Relaxed structures from a DFT study of an O vacancy near the interface of SiO2 on the polar faces of GaN

They can include metastable forms and reference structures, such as a clean host or a free molecule. Learned potentials proposed many of the starting structures, and made any amorphous part.

A reaction's end (Ga79H8N75O72Si33, charge +2), relaxed in r2SCAN:
267
Lattice="11.4786 0 0 -0.4415 11.4701 0 0.483 -0.349 25.1699" pbc="T T T"
N 2.306 8.849 0.425
N 8.463 7.198 0.512
N 4.601 11.118 0.598
N 9.39 4.181 0.701
N 6.256 4.882 0.741
N 3.23 5.734 0.71
N 0.124 6.479 0.716
N 5.416 8.015 0.677
N 1.895 0.462 0.843
N 1.018 3.467 0.848
N 10.716 9.564 0.826
N 10.323 1.187 0.908
N 7.207 1.926 0.896
N 7.728 10.358 0.851
N 4.12 2.724 0.964
Ga 1.889 7.064 1.248
Ga 10.26 7.735 1.241
Ga 4.078 9.351 1.197
Ga 3.726 0.884 1.336
Ga 8.022 5.428 1.259
Ga 7.204 8.549 1.314
Ga 1.037 10.09 1.306
Ga 6.764 0.116 1.378
Ga 8.987 2.43 1.431
Ga 2.772 3.997 1.425
Ga 11.131 4.738 1.355
Ga 5.007 6.205 1.355
Ga 0.572 1.703 1.495
Ga 5.891 3.187 1.515
Ga 9.463 10.89 1.492
N 1.91 7.047 3.239
N 10.263 7.776 3.242
N 4.103 9.318 3.209
N 6.766 0.121 3.349
N 3.689 0.89 3.329
N 11.159 4.72 3.323
N 8.073 5.49 3.256
N 5.001 6.255 3.304
N 7.202 8.536 3.278
N 1.032 10.071 3.281
N 0.595 1.677 3.425
N 8.967 2.434 3.394
N 5.885 3.189 3.436
N 2.779 3.976 3.367
N 9.43 10.846 3.425
Ga 3.23 5.773 3.924
Ga 0.135 6.523 3.88
Ga 8.519 7.256 3.917
Ga 5.423 8.049 3.9
Ga 2.363 8.814 3.909
Ga 10.754 9.539 3.934
Ga 4.555 11.077 3.939
Ga 1.925 0.378 3.952
Ga 10.302 1.169 4.019
Ga 7.207 1.901 4.002
Ga 4.1 2.678 3.982
Ga 1.014 3.473 3.987
Ga 9.387 4.236 3.954
Ga 6.329 4.996 3.965
Ga 7.648 10.313 3.96
N 1.915 0.381 5.927
N 4.106 2.688 5.945
N 1.018 3.457 5.937
N 9.387 4.232 5.921
N 6.325 4.998 5.924
N 3.249 5.764 5.88
N 0.147 6.521 5.866
N 8.525 7.264 5.894
N 5.44 8.045 5.885
N 2.372 8.822 5.886
N 10.762 9.555 5.908
N 7.656 10.318 5.938
N 4.564 11.083 5.917
N 10.308 1.157 5.989
N 7.203 1.914 5.954
Ga 6.768 0.129 6.543
Ga 3.681 0.891 6.53
Ga 8.965 2.444 6.543
Ga 5.883 3.214 6.541
Ga 2.785 3.995 6.519
Ga 11.163 4.737 6.502
Ga 5.003 6.266 6.546
Ga 1.926 7.032 6.482
Ga 10.288 7.778 6.508
Ga 7.203 8.528 6.534
Ga 1.04 10.071 6.539
Ga 9.434 10.816 6.537
Ga 0.614 1.669 6.556
Ga 8.072 5.499 6.579
Ga 4.133 9.306 6.552
N 1.952 7.036 8.424
N 6.777 0.142 8.518
N 3.684 0.896 8.499
N 8.965 2.432 8.504
N 5.882 3.22 8.505
N 2.772 4.013 8.468
N 11.155 4.726 8.457
N 5.016 6.26 8.523
N 10.282 7.784 8.48
N 7.215 8.525 8.512
N 1.046 10.078 8.539
N 9.451 10.806 8.542
N 0.632 1.668 8.567
N 8.061 5.49 8.564
N 4.153 9.31 8.551
Ga 10.299 1.164 9.038
Ga 4.087 2.725 9.047
Ga 0.185 6.52 8.989
Ga 7.192 1.943 9.129
Ga 1.026 3.513 9.097
Ga 9.405 4.215 9.129
Ga 2.364 8.778 9.121
Ga 10.788 9.512 9.145
Ga 7.645 10.309 9.088
Ga 4.572 11.123 9.119
Ga 1.964 0.371 9.167
Ga 6.287 4.978 9.231
Ga 3.248 5.773 9.158
Ga 8.535 7.266 9.179
Ga 5.479 8.007 9.179
N 4.028 2.757 10.938
N 0.242 6.533 10.864
N 10.325 1.133 11.033
N 7.18 1.949 11.099
N 0.967 3.517 11.12
N 9.401 4.179 11.089
N 3.257 5.781 11.089
N 2.39 8.8 11.083
N 7.686 10.322 11.054
N 4.571 11.141 11.141
N 8.535 7.254 11.175
N 5.501 8.034 11.216
N 1.986 0.403 11.275
N 6.237 4.955 11.264
N 10.813 9.477 11.264
Ga 0.615 1.697 11.399
Ga 9.471 10.792 11.391
Ga 4.148 9.322 11.453
Ga 11.133 4.864 11.602
Ga 6.818 0.158 11.689
Ga 8.959 2.409 11.698
Ga 5.755 3.121 11.724
Ga 10.367 7.576 11.684
Ga 3.799 1.057 11.754
Ga 2.78 4.024 11.772
Ga 8.04 5.431 11.77
Ga 1.918 6.997 11.782
Ga 7.27 8.57 11.846
Ga 1.132 10.03 11.894
Ga 4.927 6.269 11.973
O 10.645 6.046 13.079
O 4.9 2.024 13.208
H 2.73 3.921 13.293
H 1.691 6.948 13.288
O 6.915 -0.015 13.472
O 9.03 1.914 13.463
O 8.2 5.277 13.559
H 11.037 0.34 13.655
O 7.419 8.94 13.659
O 1.393 9.814 13.668
O 4.746 6.477 13.788
Si 9.602 5.594 14.266
Si 9.919 1.006 14.388
Si 7.018 10.299 14.401
Si 4.941 2.421 14.815
O 6.043 3.627 14.89
O 8.622 11.023 14.875
O 10.13 4.277 15.024
O 3.034 8.08 14.988
Si 2.304 9.52 14.962
O 3.511 10.63 14.958
Si 3.873 6.696 15.138
O 3.479 2.895 15.316
O 2.8 5.467 15.3
O 9.574 6.861 15.281
H 9.268 10.444 15.355
O 5.418 1.182 15.729
O 10.512 1.731 15.671
O 0.96 3.507 15.749
O 6.048 10.218 15.675
Si 2.49 4.019 15.951
O 7.341 5.831 16.02
Si 4.683 11.08 15.993
Si 10.875 3.293 16.063
Si 6.745 4.31 16.193
O 1.398 9.696 16.278
O 4.74 6.798 16.543
Si 8.477 6.923 16.465
O 7.879 3.3 16.746
O 8.115 8.504 16.708
O 10.342 9.889 16.828
O 5.583 4.458 17.312
O 2.66 4.112 17.527
Si 0.377 9.635 17.505
O 4.216 10.808 17.501
O 10.312 3.456 17.578
Si 8.915 9.61 17.604
O 7.994 10.931 17.737
Si 5.223 5.951 17.869
O 9.078 6.446 17.885
Si 8.77 3.228 18.115
O 0.439 8.188 18.242
O 0.734 10.832 18.544
O 6.564 6.461 18.675
O 8.568 1.807 18.84
Si 2.711 4.883 18.934
O 4.027 5.838 18.941
Si 4.822 -0.146 19.041
Si 7.945 0.331 19.049
O 8.262 4.37 19.149
O 1.408 5.825 19.135
Si 8.08 5.985 19.095
O 9.378 9.214 19.085
O 6.356 0.341 19.179
O 3.907 1.176 19.252
Si 0.932 7.321 19.541
O 2.835 3.679 19.983
O 3.982 10.067 19.998
Si 1.119 -0.112 20.095
O 2.215 8.074 20.165
O 1.591 1.42 20.306
Si 3.074 2.117 20.3
Si 9.389 10.134 20.448
O 8.08 11.073 20.38
O 8.551 6.664 20.468
O 11.184 7.162 20.607
O 10.629 11.152 20.571
Si 2.822 9.375 20.915
O 1.629 10.462 21.033
Si 9.745 7.376 21.309
O 9.451 8.959 21.532
O 3.949 2.186 21.652
O 5.347 0.037 22.317
O 3.216 8.902 22.421
Si 4.832 1.477 22.792
O 9.661 6.742 22.819
O 5.716 8.956 23.392
O 4.93 4.469 23.494
O 11.071 4.577 23.535
O 1.114 7.639 23.504
O 6.053 2.234 23.555
O 9.776 2.215 23.621
O 8.376 4.418 23.636
O 2.333 5.031 23.555
O 6.971 6.551 23.644
O 1.124 1.179 23.724
O 7.797 -0.26 23.799
O 4.272 6.909 23.794
Si 2.291 8.688 23.759
O 9.919 10.637 23.828
Ga 5.607 10.699 23.761
O 3.704 1.037 23.943
Ga 0.768 5.886 23.919
Si 8.527 7.029 23.941
O 8.31 8.618 23.852
O 1.662 10.194 23.861
Si 9.8 3.757 24.042
Ga 6.612 3.999 23.952
Ga 10.86 0.882 24.098
Si 3.783 5.376 24.078
Si 5.736 7.555 24.072
Si 2.32 0.274 24.249
Si 8.451 10.156 24.248
H 7.666 1.546 25.039
H 1.509 3.064 24.994
H 11.141 9.339 24.979
H 4.684 2.398 25.118

A reaction's end (Ga79H8N75O72Si33, charge +2), relaxed in r2SCAN:
267
Lattice="11.4786 0 0 -0.4415 11.4701 0 0.483 -0.349 25.1699" pbc="T T T"
N 2.305 8.851 0.434
N 8.462 7.202 0.51
N 4.6 11.118 0.602
N 9.388 4.183 0.704
N 6.255 4.883 0.745
N 3.228 5.735 0.714
N 0.122 6.481 0.718
N 5.415 8.015 0.682
N 10.713 9.566 0.831
N 1.893 0.464 0.851
N 10.321 1.189 0.913
N 7.205 1.927 0.901
N 1.015 3.469 0.853
N 7.727 10.358 0.851
N 4.117 2.725 0.969
Ga 10.257 7.737 1.242
Ga 4.077 9.351 1.202
Ga 3.724 0.885 1.338
Ga 8.02 5.432 1.258
Ga 1.886 7.065 1.251
Ga 7.202 8.551 1.316
Ga 1.034 10.092 1.311
Ga 6.763 0.115 1.379
Ga 8.985 2.432 1.434
Ga 2.768 3.998 1.429
Ga 11.128 4.74 1.357
Ga 5.004 6.205 1.358
Ga 0.569 1.705 1.499
Ga 5.888 3.188 1.518
Ga 9.46 10.892 1.494
N 1.906 7.046 3.243
N 10.258 7.777 3.244
N 4.099 9.317 3.213
N 3.684 0.889 3.332
N 11.154 4.72 3.327
N 8.069 5.49 3.258
N 4.996 6.254 3.307
N 7.198 8.536 3.28
N 1.027 10.071 3.287
N 6.762 0.121 3.353
N 0.589 1.676 3.43
N 8.963 2.433 3.397
N 5.881 3.188 3.44
N 2.773 3.975 3.371
N 9.425 10.846 3.429
Ga 3.225 5.773 3.926
Ga 0.129 6.523 3.882
Ga 8.515 7.255 3.919
Ga 5.419 8.048 3.901
Ga 2.358 8.813 3.911
Ga 10.748 9.539 3.937
Ga 4.551 11.076 3.94
Ga 1.919 0.378 3.955
Ga 10.297 1.168 4.023
Ga 7.203 1.9 4.004
Ga 4.096 2.678 3.982
Ga 1.008 3.472 3.991
Ga 9.381 4.235 3.957
Ga 6.325 4.996 3.966
Ga 7.644 10.312 3.963
N 1.904 0.38 5.932
N 4.1 2.687 5.945
N 1.01 3.454 5.943
N 9.38 4.228 5.926
N 6.318 4.996 5.927
N 3.242 5.762 5.882
N 0.14 6.52 5.869
N 8.518 7.262 5.895
N 5.434 8.042 5.886
N 2.364 8.821 5.887
N 10.754 9.554 5.913
N 7.65 10.316 5.943
N 4.557 11.081 5.918
N 10.301 1.155 5.996
N 7.198 1.912 5.958
Ga 6.76 0.127 6.543
Ga 3.673 0.89 6.527
Ga 5.877 3.212 6.542
Ga 2.779 3.993 6.518
Ga 11.155 4.735 6.502
Ga 4.997 6.264 6.548
Ga 1.919 7.03 6.483
Ga 10.279 7.777 6.511
Ga 7.196 8.525 6.537
Ga 1.033 10.069 6.542
Ga 9.426 10.816 6.544
Ga 0.604 1.666 6.563
Ga 8.958 2.44 6.551
Ga 8.065 5.498 6.581
Ga 4.126 9.302 6.551
N 1.944 7.032 8.424
N 6.766 0.138 8.516
N 3.67 0.896 8.493
N 8.958 2.425 8.519
N 5.874 3.215 8.506
N 2.763 4.009 8.467
N 11.146 4.723 8.457
N 5.009 6.257 8.526
N 10.27 7.783 8.484
N 7.206 8.52 8.515
N 4.144 9.302 8.547
N 1.037 10.073 8.543
N 0.617 1.662 8.584
N 8.053 5.489 8.566
N 9.442 10.805 8.555
Ga 4.077 2.722 9.045
Ga 0.175 6.519 8.987
Ga 10.287 1.157 9.06
Ga 7.178 1.936 9.131
Ga 1.018 3.512 9.095
Ga 9.396 4.214 9.128
Ga 2.357 8.774 9.122
Ga 7.631 10.304 9.09
Ga 4.556 11.118 9.108
Ga 1.957 0.365 9.169
Ga 6.281 4.974 9.23
Ga 3.239 5.768 9.156
Ga 8.525 7.264 9.187
Ga 5.47 8.003 9.185
Ga 10.78 9.508 9.151
N 4.017 2.753 10.935
N 0.232 6.533 10.86
N 10.31 1.123 11.094
N 7.166 1.938 11.106
N 0.959 3.515 11.114
N 9.392 4.177 11.088
N 3.248 5.774 11.086
N 2.383 8.792 11.086
N 7.667 10.316 11.052
N 4.544 11.138 11.111
N 8.523 7.253 11.185
N 5.49 8.029 11.224
N 1.975 0.396 11.278
N 6.234 4.947 11.26
N 10.803 9.473 11.268
Ga 0.612 1.698 11.395
Ga 9.445 10.77 11.404
Ga 4.141 9.322 11.459
Ga 11.127 4.862 11.595
Ga 6.787 0.141 11.681
Ga 3.79 1.053 11.749
Ga 8.939 2.413 11.685
Ga 5.742 3.119 11.726
Ga 10.358 7.573 11.688
Ga 2.771 4.02 11.772
Ga 8.032 5.43 11.775
Ga 1.909 6.989 11.78
Ga 7.257 8.571 11.873
Ga 1.127 10.019 11.893
Ga 4.921 6.257 11.966
O 10.646 6.037 13.07
O 4.889 2.043 13.207
H 2.704 3.904 13.293
H 1.676 6.928 13.284
O 6.726 -0.099 13.446
O 8.992 1.993 13.492
O 8.212 5.246 13.562
H 11.373 0.417 13.721
O 7.435 8.965 13.663
O 1.368 9.79 13.674
O 4.76 6.381 13.786
H 11.668 -0.194 14.051
Si 9.61 5.595 14.262
Si 6.99 10.316 14.418
Si 9.336 1.157 14.749
Si 4.945 2.423 14.817
O 6.061 3.62 14.888
O 3.1 8.079 14.892
Si 2.322 9.496 14.946
O 3.475 10.658 14.939
O 8.395 11.144 14.921
O 10.157 4.286 15.03
Si 3.875 6.668 15.113
O 3.491 2.906 15.327
O 2.763 5.468 15.297
O 9.594 6.863 15.264
O 5.427 1.177 15.721
O 10.4 1.754 15.737
O 5.99 10.18 15.679
O 0.964 3.442 15.768
Si 2.485 4.014 15.957
O 7.358 5.853 16.007
Si 4.656 11.073 15.983
Si 10.876 3.321 16.095
Si 6.766 4.332 16.175
O 1.472 9.593 16.296
Si 8.492 6.968 16.44
O 4.726 6.778 16.524
O 8.157 8.55 16.648
O 7.913 3.3 16.7
O 10.456 9.912 16.863
O 5.621 4.466 17.311
O 2.652 4.123 17.529
Si 0.45 9.613 17.528
Si 8.981 9.672 17.509
O 4.169 10.819 17.49
O 10.315 3.502 17.604
O 8.069 11.005 17.682
Si 5.232 5.96 17.858
O 9.079 6.481 17.864
Si 8.762 3.259 18.114
O 0.477 8.178 18.291
O 0.879 10.813 18.541
O 6.562 6.508 18.653
O 8.542 1.845 18.835
Si 2.728 4.88 18.944
O 4.045 5.834 18.935
Si 4.83 -0.157 19.029
Si 7.968 0.339 19.011
O 9.329 9.215 19.022
O 6.377 0.297 19.122
O 8.226 4.41 19.112
Si 8.077 6.031 19.07
O 1.428 5.814 19.173
O 3.951 1.184 19.271
Si 0.959 7.311 19.584
O 2.865 3.672 19.983
O 3.989 10.065 20.001
Si 1.165 -0.126 20.08
O 2.241 8.056 20.218
O 1.62 1.41 20.305
Si 3.098 2.112 20.309
O 8.107 11.097 20.346
Si 9.397 10.125 20.378
O 8.558 6.672 20.456
O 10.656 11.128 20.48
O 11.2 7.145 20.633
Si 2.841 9.378 20.938
O 1.643 10.46 21.064
Si 9.749 7.384 21.302
O 9.463 8.971 21.489
O 3.953 2.193 21.672
O 5.356 0.04 22.318
O 3.237 8.924 22.451
Si 4.836 1.474 22.803
O 9.656 6.751 22.812
O 5.727 8.956 23.398
O 4.93 4.469 23.498
O 11.067 4.584 23.538
O 1.123 7.639 23.506
O 6.052 2.232 23.574
O 9.778 2.218 23.624
O 8.373 4.417 23.637
O 2.332 5.03 23.558
O 6.973 6.554 23.649
O 1.127 1.186 23.733
O 7.798 -0.253 23.805
O 4.274 6.908 23.798
O 8.317 8.626 23.841
Si 2.292 8.693 23.771
O 9.923 10.641 23.832
Ga 5.61 10.698 23.762
Ga 0.769 5.889 23.919
Si 8.527 7.038 23.938
O 1.646 10.192 23.877
O 3.709 1.023 23.952
Si 9.799 3.76 24.044
Ga 6.612 4 23.957
Ga 10.862 0.886 24.101
Si 3.783 5.376 24.081
Si 5.736 7.555 24.076
Si 8.454 10.162 24.245
Si 2.317 0.273 24.256
H 7.662 1.546 25.044
H 1.506 3.064 24.999
H 11.14 9.343 24.984
H 4.684 2.402 25.123

A reaction's end (Ga79H8N75O72Si33, charge +2), relaxed in r2SCAN:
267
Lattice="11.4786 0 0 -0.4415 11.4701 0 0.483 -0.349 25.1699" pbc="T T T"
N 2.309 8.851 0.434
N 8.466 7.205 0.508
N 4.603 11.121 0.603
N 9.391 4.185 0.703
N 6.259 4.885 0.745
N 3.232 5.736 0.714
N 0.126 6.482 0.72
N 5.418 8.017 0.682
N 1.898 0.467 0.85
N 10.717 9.568 0.829
N 7.73 10.359 0.848
N 10.324 1.191 0.913
N 7.209 1.928 0.9
N 1.018 3.471 0.853
N 4.122 2.726 0.97
Ga 10.261 7.739 1.244
Ga 4.08 9.353 1.204
Ga 3.728 0.887 1.344
Ga 8.024 5.434 1.26
Ga 1.89 7.065 1.254
Ga 7.205 8.552 1.318
Ga 1.038 10.094 1.311
Ga 6.767 0.117 1.381
Ga 8.988 2.435 1.436
Ga 2.773 3.999 1.431
Ga 11.131 4.741 1.36
Ga 5.008 6.206 1.361
Ga 0.573 1.707 1.5
Ga 5.893 3.19 1.519
Ga 9.462 10.893 1.494
N 1.91 7.046 3.244
N 10.262 7.777 3.244
N 4.103 9.317 3.214
N 3.689 0.889 3.334
N 11.158 4.72 3.328
N 8.072 5.491 3.258
N 5 6.254 3.308
N 7.202 8.536 3.28
N 1.031 10.071 3.285
N 6.766 0.121 3.352
N 0.593 1.677 3.429
N 8.966 2.434 3.397
N 5.885 3.189 3.439
N 2.778 3.976 3.372
N 9.429 10.846 3.427
Ga 3.229 5.772 3.929
Ga 0.133 6.523 3.885
Ga 8.518 7.256 3.921
Ga 5.423 8.047 3.904
Ga 2.362 8.813 3.913
Ga 10.752 9.539 3.938
Ga 4.556 11.076 3.944
Ga 1.924 0.377 3.956
Ga 10.3 1.169 4.023
Ga 7.207 1.9 4.006
Ga 4.101 2.678 3.986
Ga 1.012 3.472 3.993
Ga 9.385 4.236 3.959
Ga 6.329 4.995 3.97
Ga 7.647 10.313 3.965
N 1.91 0.378 5.929
N 4.105 2.686 5.947
N 1.015 3.453 5.942
N 9.384 4.228 5.926
N 6.323 4.993 5.929
N 3.247 5.761 5.884
N 0.144 6.518 5.87
N 8.521 7.261 5.897
N 5.439 8.041 5.888
N 2.369 8.819 5.887
N 10.759 9.551 5.911
N 7.653 10.314 5.942
N 4.562 11.08 5.92
N 10.304 1.153 5.992
N 7.201 1.91 5.956
Ga 6.767 0.126 6.549
Ga 3.677 0.889 6.529
Ga 8.961 2.439 6.549
Ga 5.883 3.209 6.548
Ga 2.784 3.991 6.521
Ga 11.159 4.733 6.505
Ga 1.923 7.029 6.486
Ga 10.283 7.775 6.513
Ga 7.201 8.525 6.541
Ga 1.038 10.067 6.542
Ga 9.43 10.813 6.542
Ga 0.609 1.664 6.56
Ga 8.069 5.496 6.584
Ga 5.001 6.262 6.552
Ga 4.13 9.301 6.553
N 1.947 7.03 8.428
N 6.774 0.136 8.523
N 3.676 0.893 8.495
N 8.96 2.422 8.51
N 5.882 3.21 8.514
N 2.769 4.006 8.469
N 11.151 4.719 8.459
N 5.012 6.253 8.528
N 10.274 7.778 8.485
N 7.21 8.518 8.519
N 4.149 9.3 8.548
N 1.043 10.071 8.541
N 9.446 10.799 8.545
N 0.624 1.659 8.571
N 8.057 5.485 8.569
Ga 10.291 1.154 9.048
Ga 4.083 2.718 9.049
Ga 0.179 6.514 8.99
Ga 7.191 1.933 9.146
Ga 1.023 3.504 9.094
Ga 9.399 4.205 9.131
Ga 2.362 8.773 9.126
Ga 10.784 9.507 9.147
Ga 7.64 10.302 9.099
Ga 4.563 11.116 9.111
Ga 1.96 0.364 9.167
Ga 6.284 4.971 9.235
Ga 3.242 5.766 9.159
Ga 8.528 7.26 9.19
Ga 5.473 8.001 9.188
N 4.025 2.75 10.94
N 0.234 6.525 10.866
N 10.317 1.118 11.048
N 7.183 1.934 11.124
N 0.965 3.504 11.111
N 9.395 4.166 11.086
N 3.249 5.769 11.091
N 2.386 8.791 11.089
N 7.681 10.311 11.063
N 4.551 11.136 11.111
N 8.527 7.244 11.193
N 5.491 8.025 11.222
N 1.979 0.394 11.277
N 6.235 4.945 11.266
N 10.811 9.466 11.257
Ga 0.608 1.687 11.395
Ga 9.465 10.773 11.405
Ga 4.145 9.321 11.463
Ga 11.132 4.846 11.588
Ga 6.796 0.135 11.694
Ga 3.794 1.047 11.749
Ga 8.963 2.401 11.721
Ga 5.752 3.112 11.731
Ga 10.361 7.572 11.674
Ga 2.773 4.013 11.772
Ga 8.037 5.418 11.772
Ga 1.912 6.988 11.782
Ga 7.256 8.566 11.883
Ga 1.126 10.021 11.896
Ga 4.922 6.257 11.969
O 10.666 5.979 13.085
O 4.891 2.039 13.211
H 2.698 3.904 13.294
H 1.675 6.932 13.286
O 6.713 -0.126 13.451
O 9.134 1.981 13.509
O 8.211 5.217 13.563
H 10.958 0.214 13.701
O 7.381 8.922 13.675
O 1.369 9.808 13.672
O 4.74 6.391 13.791
Si 9.615 5.541 14.254
Si 9.761 0.81 14.359
Si 7.003 10.305 14.426
Si 4.954 2.417 14.818
O 6.053 3.629 14.889
O 3.066 8.079 14.911
Si 2.316 9.512 14.94
O 3.488 10.652 14.937
O 8.423 11.069 14.881
O 10.131 4.197 15.017
Si 3.86 6.679 15.119
O 3.493 2.9 15.33
O 2.756 5.467 15.312
O 9.624 6.784 15.287
O 5.42 1.179 15.734
O 10.463 1.614 15.741
O 6.004 10.181 15.698
O 0.966 3.418 15.776
Si 2.499 4.009 15.961
O 7.326 5.884 15.995
Si 4.667 11.07 15.982
Si 10.888 3.324 16.1
Si 6.747 4.355 16.169
O 1.462 9.631 16.293
Si 8.498 6.951 16.433
H 10.634 0.997 16.48
O 4.708 6.797 16.533
O 8.219 8.547 16.622
O 7.905 3.367 16.731
O 10.461 10.049 16.899
O 5.593 4.479 17.3
O 2.634 4.108 17.537
Si 0.463 9.661 17.535
Si 8.981 9.687 17.504
O 4.156 10.821 17.486
O 10.314 3.393 17.6
O 8.061 11.013 17.681
Si 5.217 5.969 17.859
O 9.064 6.458 17.864
Si 8.732 3.257 18.13
O 0.452 8.221 18.287
O 0.908 10.858 18.545
O 6.553 6.492 18.663
O 8.517 1.839 18.839
Si 2.711 4.888 18.942
O 4.028 5.838 18.935
Si 4.804 -0.147 19.02
Si 7.942 0.332 19.012
O 9.322 9.211 19.011
O 6.355 0.295 19.126
O 1.41 5.833 19.136
Si 8.07 6.027 19.082
O 8.261 4.408 19.156
O 3.932 1.2 19.261
Si 0.943 7.327 19.566
O 2.84 3.688 19.992
O 3.959 10.083 20
Si 1.163 -0.112 20.095
O 2.229 8.063 20.2
O 1.62 1.419 20.336
Si 3.097 2.128 20.315
O 8.091 11.086 20.341
Si 9.391 10.127 20.367
O 10.641 11.145 20.443
O 8.546 6.694 20.457
O 11.189 7.146 20.616
Si 2.825 9.379 20.938
O 1.613 10.447 21.076
Si 9.747 7.391 21.301
O 9.476 8.982 21.483
O 3.975 2.208 21.662
O 5.352 0.042 22.323
O 3.232 8.913 22.441
Si 4.843 1.482 22.803
O 9.656 6.756 22.808
O 5.723 8.96 23.399
O 4.933 4.47 23.498
O 11.069 4.592 23.536
O 1.122 7.643 23.508
O 6.062 2.236 23.57
O 9.784 2.224 23.62
O 8.378 4.423 23.636
O 2.336 5.033 23.557
O 6.974 6.558 23.647
O 1.127 1.183 23.729
O 7.799 -0.252 23.8
O 4.275 6.91 23.798
O 8.32 8.629 23.834
Si 2.297 8.692 23.773
O 9.923 10.646 23.827
Ga 5.611 10.702 23.767
O 3.706 1.043 23.945
Ga 0.774 5.891 23.924
Si 8.529 7.041 23.938
O 1.665 10.197 23.875
Si 9.803 3.765 24.044
Ga 6.616 4.004 23.96
Ga 10.863 0.889 24.105
Si 3.786 5.377 24.083
Si 5.738 7.558 24.078
Si 8.455 10.164 24.244
Si 2.323 0.278 24.256
H 7.665 1.548 25.043
H 1.51 3.068 24.999
H 11.143 9.343 24.982
H 4.685 2.401 25.124
